Relaxed structures from a DFT study of CoCp(CO)2 adsorbed on bare NiSi(010), in the setting Pnma, whose b is the shortest axis

They can include metastable forms and reference structures, such as a clean host or a free molecule. Learned potentials proposed many of the starting structures, and made any amorphous part.

A slab (7 C, 1 Co, 5 H, 40 Ni, 2 O and 40 Si atoms), relaxed in r2SCAN+rVV10 with the first 32 atoms held:
95
Lattice="10.1792 0 0 0 11.0949 0 0 0 28" pbc="T T F"
Si 4.181 0.468 5
Si 9.271 0.468 5
Si 1.636 2.305 5
Si 6.726 2.305 5
Ni 5.048 3.819 5
Ni 10.138 3.819 5
Ni 2.503 4.502 5
Ni 7.593 4.502 5
Si 4.181 6.016 5
Si 9.271 6.016 5
Si 1.636 7.853 5
Si 6.726 7.853 5
Ni 5.048 9.367 5
Ni 10.138 9.367 5
Ni 2.503 10.049 5
Ni 7.593 10.049 5
Ni 2.586 1.046 6.674
Ni 7.676 1.046 6.674
Ni 0.041 1.728 6.674
Ni 5.131 1.728 6.674
Si 3.453 3.242 6.674
Si 8.543 3.242 6.674
Si 0.908 5.079 6.674
Si 5.998 5.079 6.674
Ni 2.586 6.593 6.674
Ni 7.676 6.593 6.674
Ni 0.041 7.276 6.674
Ni 5.131 7.276 6.674
Si 3.453 8.79 6.674
Si 8.543 8.79 6.674
Si 0.908 10.627 6.674
Si 5.998 10.627 6.674
Si 4.184 0.346 8.234
Si 9.255 0.343 8.229
Si 1.635 2.438 8.222
Si 6.728 2.437 8.229
Ni 2.501 4.576 8.347
Ni 7.581 4.578 8.34
Ni 5.032 3.89 8.36
Ni 10.1 3.9 8.357
Si 4.197 6.084 8.406
Si 9.266 6.096 8.408
Si 1.606 7.795 8.381
Si 6.724 7.77 8.402
Ni 5.046 9.29 8.359
Ni 10.113 9.304 8.373
Ni 2.476 9.976 8.371
Ni 7.563 9.97 8.374
Ni 2.584 1.062 9.723
Ni 7.664 1.08 9.74
Ni 0.012 1.745 9.681
Ni 5.14 1.709 9.74
Si 3.425 3.167 9.924
Si 0.857 10.723 9.936
Si 5.98 10.687 9.94
Si 8.464 3.241 9.993
Si 0.947 5.029 10.084
Si 6.101 5.013 10.14
Ni 2.561 6.622 10.117
Si 3.496 8.794 10.103
Ni 7.69 6.625 10.174
Ni 0.032 7.248 10.186
Ni 5.144 7.224 10.213
Si 8.533 8.8 10.154
Ni 2.482 10.3 11.438
Si 9.29 0.778 11.532
Ni 5.011 3.522 11.484
Ni 10.126 3.503 11.472
Si 4.117 5.655 11.515
Ni 7.548 10.296 11.498
Si 4.238 0.705 11.599
Si 1.716 2.033 11.606
Si 6.806 2.088 11.615
Ni 2.431 4.234 11.571
Ni 5 9.595 11.562
Si 9.367 5.654 11.691
Si 1.647 8.137 11.68
Ni 10.077 9.656 11.655
Ni 7.557 4.344 11.791
Si 6.668 8.056 11.806
Co 9.764 7.549 12.835
C 1.297 7.189 13.386
C 6.753 5.639 13.532
C 9.864 9.328 13.517
H 5.798 5.135 13.551
C 6.875 7.134 13.559
C 7.961 5.055 13.862
H 8.106 4.031 14.183
C 8.929 6.133 14.203
C 8.238 7.368 14.176
H 6.07 7.579 14.154
O 1.87 6.639 14.255
O 9.902 9.967 14.489
H 9.768 5.912 14.849
H 8.359 8.139 14.923

A slab (7 C, 1 Co, 5 H, 40 Ni, 2 O and 40 Si atoms), relaxed in r2SCAN+rVV10 with the first 32 atoms held:
95
Lattice="10.1792 0 0 0 11.0949 0 0 0 28" pbc="T T F"
Si 4.181 0.468 5
Si 9.271 0.468 5
Si 1.636 2.305 5
Si 6.726 2.305 5
Ni 5.048 3.819 5
Ni 10.138 3.819 5
Ni 2.503 4.502 5
Ni 7.593 4.502 5
Si 4.181 6.016 5
Si 9.271 6.016 5
Si 1.636 7.853 5
Si 6.726 7.853 5
Ni 5.048 9.367 5
Ni 10.138 9.367 5
Ni 2.503 10.049 5
Ni 7.593 10.049 5
Ni 2.586 1.046 6.674
Ni 7.676 1.046 6.674
Ni 0.041 1.728 6.674
Ni 5.131 1.728 6.674
Si 3.453 3.242 6.674
Si 8.543 3.242 6.674
Si 0.908 5.079 6.674
Si 5.998 5.079 6.674
Ni 2.586 6.593 6.674
Ni 7.676 6.593 6.674
Ni 0.041 7.276 6.674
Ni 5.131 7.276 6.674
Si 3.453 8.79 6.674
Si 8.543 8.79 6.674
Si 0.908 10.627 6.674
Si 5.998 10.627 6.674
Si 4.195 5.852 8.2
Si 9.253 5.855 8.211
Si 1.627 8.009 8.194
Si 6.74 8.013 8.203
Si 4.172 0.522 8.357
Si 9.264 0.582 8.447
Si 1.615 2.246 8.38
Si 6.729 2.21 8.409
Ni 5.043 3.735 8.356
Ni 10.108 3.726 8.403
Ni 2.477 4.421 8.353
Ni 7.554 4.39 8.405
Ni 5.022 9.456 8.368
Ni 10.102 9.463 8.359
Ni 2.479 10.128 8.353
Ni 7.576 10.151 8.39
Ni 2.595 6.613 9.626
Ni 5.14 7.266 9.627
Ni 7.659 6.608 9.669
Ni 0.037 7.255 9.653
Si 0.899 5.158 9.913
Si 3.425 8.709 9.908
Si 8.513 8.706 9.92
Si 5.932 5.136 9.996
Ni 2.568 1.091 10.073
Ni 5.083 1.684 10.093
Si 8.558 3.268 10.229
Si 3.554 3.371 10.154
Si 0.978 10.57 10.154
Si 5.969 10.592 10.194
Ni 7.615 1.094 10.257
Ni 0.036 1.669 10.301
Ni 2.499 4.926 11.491
Ni 7.579 4.886 11.505
Ni 4.987 8.976 11.525
Ni 10.126 8.974 11.483
Si 9.237 0.023 11.613
Si 6.553 2.719 11.644
Ni 10.166 4.067 11.581
Si 9.411 6.29 11.577
Si 4.227 6.509 11.563
Si 1.697 7.435 11.596
Si 6.816 7.514 11.6
Ni 2.433 9.666 11.607
Ni 7.512 9.735 11.573
Si 4.062 0.132 11.675
Si 1.759 2.636 11.676
Ni 4.962 4.289 11.913
C 3.981 1.625 12.918
O 2.756 2.093 13.036
H 8.302 1.992 13.655
Co 5.406 2.541 13.668
C 4.4 4.14 13.729
H 6.533 11.075 13.974
C 7.399 2.026 14.25
C 6.484 0.952 14.447
O 3.807 4.75 14.527
C 6.964 3.124 15.043
H 7.424 4.1 15.072
C 5.496 1.387 15.388
H 4.666 0.8 15.748
C 5.799 2.722 15.751
H 5.213 3.346 16.406

A slab (40 Ni and 40 Si atoms), relaxed in r2SCAN+rVV10 with the first 32 atoms held:
80
Lattice="10.1792 0 0 0 11.0949 0 0 0 24" pbc="T T F"
Si 4.181 0.468 5
Si 9.271 0.468 5
Si 1.636 2.305 5
Si 6.726 2.305 5
Ni 5.048 3.819 5
Ni 10.138 3.819 5
Ni 2.503 4.502 5
Ni 7.593 4.502 5
Si 4.181 6.016 5
Si 9.271 6.016 5
Si 1.636 7.853 5
Si 6.726 7.853 5
Ni 5.048 9.367 5
Ni 10.138 9.367 5
Ni 2.503 10.049 5
Ni 7.593 10.049 5
Ni 2.586 1.046 6.674
Ni 7.676 1.046 6.674
Ni 0.041 1.728 6.674
Ni 5.131 1.728 6.674
Si 3.453 3.242 6.674
Si 8.543 3.242 6.674
Si 0.908 5.079 6.674
Si 5.998 5.079 6.674
Ni 2.586 6.593 6.674
Ni 7.676 6.593 6.674
Ni 0.041 7.276 6.674
Ni 5.131 7.276 6.674
Si 3.453 8.79 6.674
Si 8.543 8.79 6.674
Si 0.908 10.627 6.674
Si 5.998 10.627 6.674
Si 4.182 0.319 8.211
Si 9.271 0.32 8.212
Si 1.636 2.454 8.211
Si 6.727 2.454 8.212
Ni 5.019 3.907 8.352
Ni 10.108 3.908 8.351
Ni 2.485 4.587 8.373
Ni 7.574 4.587 8.371
Si 4.165 6.108 8.419
Si 9.254 6.108 8.419
Si 1.62 7.76 8.42
Si 6.71 7.76 8.42
Ni 5.029 9.281 8.371
Ni 10.119 9.282 8.373
Ni 2.474 9.96 8.352
Ni 7.563 9.961 8.351
Ni 2.587 1.061 9.666
Ni 7.677 1.062 9.669
Ni 0.042 1.713 9.668
Ni 5.132 1.711 9.667
Si 3.432 3.167 9.928
Si 8.521 3.17 9.929
Si 0.886 10.7 9.928
Si 5.977 10.698 9.928
Si 0.93 5.003 10.162
Si 6.024 5.003 10.163
Ni 2.538 6.642 10.233
Ni 7.629 6.644 10.234
Ni 5.084 7.224 10.233
Ni 10.172 7.224 10.234
Si 3.478 8.863 10.162
Si 8.565 8.864 10.161
Ni 5.01 3.399 11.539
Ni 10.099 3.397 11.542
Ni 2.465 10.469 11.539
Ni 7.555 10.469 11.541
Si 4.273 0.844 11.613
Si 9.362 0.846 11.614
Si 1.729 1.928 11.613
Si 6.817 1.927 11.615
Ni 2.425 4.154 11.606
Ni 7.515 4.152 11.61
Si 4.131 5.572 11.63
Si 9.221 5.573 11.636
Si 1.585 8.295 11.63
Si 6.677 8.294 11.635
Ni 4.971 9.714 11.608
Ni 10.058 9.714 11.606

A slab (7 C, 1 Co, 5 H, 40 Ni, 2 O and 40 Si atoms), relaxed in rev-vdW-DF2 with the first 32 atoms held:
95
Lattice="10.2708 0 0 0 11.1947 0 0 0 28.252" pbc="T T F"
Si 4.219 0.472 5.045
Si 9.354 0.472 5.045
Si 1.651 2.326 5.045
Si 6.787 2.326 5.045
Ni 5.093 3.853 5.045
Ni 10.229 3.853 5.045
Ni 2.526 4.543 5.045
Ni 7.661 4.543 5.045
Si 4.219 6.07 5.045
Si 9.354 6.07 5.045
Si 1.651 7.924 5.045
Si 6.787 7.924 5.045
Ni 5.093 9.451 5.045
Ni 10.229 9.451 5.045
Ni 2.526 10.139 5.045
Ni 7.661 10.139 5.045
Ni 2.609 1.055 6.734
Ni 7.745 1.055 6.734
Ni 0.041 1.744 6.734
Ni 5.177 1.744 6.734
Si 3.484 3.271 6.734
Si 8.62 3.271 6.734
Si 0.916 5.125 6.734
Si 6.052 5.125 6.734
Ni 2.609 6.652 6.734
Ni 7.745 6.652 6.734
Ni 0.041 7.341 6.734
Ni 5.177 7.341 6.734
Si 3.484 8.869 6.734
Si 8.62 8.869 6.734
Si 0.916 10.723 6.734
Si 6.052 10.723 6.734
Si 4.205 0.395 8.34
Si 9.329 0.386 8.333
Si 1.637 2.416 8.331
Si 6.769 2.42 8.329
Ni 5.079 3.908 8.428
Ni 10.193 3.916 8.428
Ni 2.522 4.595 8.406
Ni 7.648 4.598 8.404
Si 1.61 7.884 8.438
Ni 5.093 9.397 8.415
Ni 10.205 9.41 8.432
Ni 2.5 10.088 8.44
Ni 7.635 10.077 8.44
Si 4.223 6.119 8.464
Si 9.336 6.133 8.466
Si 6.774 7.859 8.455
Ni 2.603 1.072 9.909
Ni 7.721 1.087 9.891
Ni 5.176 1.722 9.919
Ni 0.008 1.757 9.856
Si 3.469 3.216 10.024
Si 0.872 10.801 10.041
Si 6.036 10.766 10.034
Si 8.547 3.281 10.088
Si 0.963 5.091 10.136
Si 3.538 8.857 10.136
Si 6.154 5.079 10.194
Ni 2.586 6.681 10.163
Ni 7.761 6.687 10.22
Ni 0.035 7.324 10.236
Si 8.63 8.876 10.201
Ni 5.204 7.294 10.251
Ni 2.503 10.276 11.532
Ni 10.218 3.632 11.559
Ni 5.057 3.671 11.582
Ni 2.471 4.355 11.65
Si 4.16 5.807 11.641
Ni 5.048 9.608 11.642
Ni 7.605 10.292 11.591
Si 4.243 0.59 11.72
Si 9.328 0.683 11.652
Si 1.71 2.177 11.727
Si 6.831 2.204 11.72
Si 9.44 5.761 11.756
Si 1.661 8.137 11.767
Ni 10.177 9.695 11.758
Ni 7.629 4.437 11.892
Si 6.736 8.074 11.888
Co 9.886 7.596 12.974
C 1.307 7.174 13.52
C 6.836 5.66 13.621
C 6.931 7.162 13.646
C 9.992 9.383 13.646
H 5.879 5.146 13.681
C 8.061 5.101 13.977
H 6.11 7.603 14.238
H 8.219 4.077 14.318
C 8.998 6.202 14.343
C 8.287 7.429 14.27
O 1.925 6.641 14.376
O 10.037 10.038 14.616
H 9.817 5.997 15.032
H 8.388 8.231 14.999

A slab (7 C, 1 Co, 5 H, 40 Ni, 2 O and 40 Si atoms), relaxed in vdW-DF2 with the first 32 atoms held:
95
Lattice="10.5823 0 0 0 11.5342 0 0 0 29.1088" pbc="T T F"
Si 4.347 0.486 5.198
Si 9.638 0.486 5.198
Si 1.701 2.396 5.198
Si 6.992 2.396 5.198
Ni 5.248 3.97 5.198
Ni 10.54 3.97 5.198
Ni 2.602 4.68 5.198
Ni 7.894 4.68 5.198
Si 4.347 6.254 5.198
Si 9.638 6.254 5.198
Si 1.701 8.164 5.198
Si 6.992 8.164 5.198
Ni 5.248 9.738 5.198
Ni 10.54 9.738 5.198
Ni 2.602 10.447 5.198
Ni 7.894 10.447 5.198
Ni 2.688 1.087 6.938
Ni 7.98 1.087 6.938
Ni 0.043 1.796 6.938
Ni 5.334 1.796 6.938
Si 3.59 3.37 6.938
Si 8.881 3.37 6.938
Si 0.944 5.28 6.938
Si 6.236 5.28 6.938
Ni 2.688 6.854 6.938
Ni 7.98 6.854 6.938
Ni 0.043 7.564 6.938
Ni 5.334 7.564 6.938
Si 3.59 9.138 6.938
Si 8.881 9.138 6.938
Si 0.944 11.048 6.938
Si 6.236 11.048 6.938
Si 9.597 0.446 8.626
Si 4.305 0.454 8.629
Si 1.665 2.436 8.632
Si 6.958 2.438 8.621
Si 1.667 8.181 8.636
Ni 5.254 4.012 8.663
Ni 10.534 4.016 8.669
Ni 2.61 4.667 8.655
Ni 7.893 4.671 8.661
Si 4.338 6.245 8.674
Si 9.59 6.245 8.655
Si 6.968 8.148 8.676
Ni 5.267 9.745 8.655
Ni 10.539 9.755 8.654
Ni 2.602 10.402 8.68
Ni 7.892 10.395 8.688
Ni 2.643 1.126 10.343
Ni 7.943 1.145 10.33
Ni 5.301 1.763 10.321
Ni 10.578 1.763 10.312
Si 3.591 3.304 10.349
Ni 0.022 7.527 10.348
Si 6.229 11.134 10.339
Si 8.866 3.329 10.375
Si 0.946 5.337 10.394
Si 6.311 5.307 10.426
Ni 2.652 6.891 10.382
Si 3.642 9.048 10.364
Si 8.91 9.083 10.417
Si 0.915 11.107 10.378
Ni 7.978 6.915 10.482
Ni 5.348 7.49 10.48
Ni 2.599 10.424 11.793
Ni 7.828 10.448 11.829
Ni 5.219 3.95 11.867
Ni 10.505 3.962 11.854
Ni 2.563 4.605 11.879
Ni 5.211 9.815 11.857
Si 4.316 0.412 12.047
Si 9.578 0.402 12.011
Si 1.654 2.477 12.038
Ni 7.927 4.648 11.971
Si 4.283 6.081 12.007
Si 1.68 8.294 12.037
Ni 10.49 9.801 11.971
Si 6.995 2.508 12.062
Si 9.714 6.16 12.161
Si 6.943 8.287 12.185
Co 0.167 7.758 13.65
C 7.005 7.737 14.109
H 6.187 5.601 14.185
H 6.099 8.263 14.445
C 6.964 6.284 14.488
C 0.988 6.443 14.539
C 0.497 9.295 14.583
C 8.202 8.25 14.855
H 8.439 9.299 14.939
O 1.586 5.635 15.115
C 7.999 6 15.329
O 0.714 10.182 15.295
C 8.761 7.216 15.575
H 8.224 5.035 15.76
H 9.554 7.308 16.301
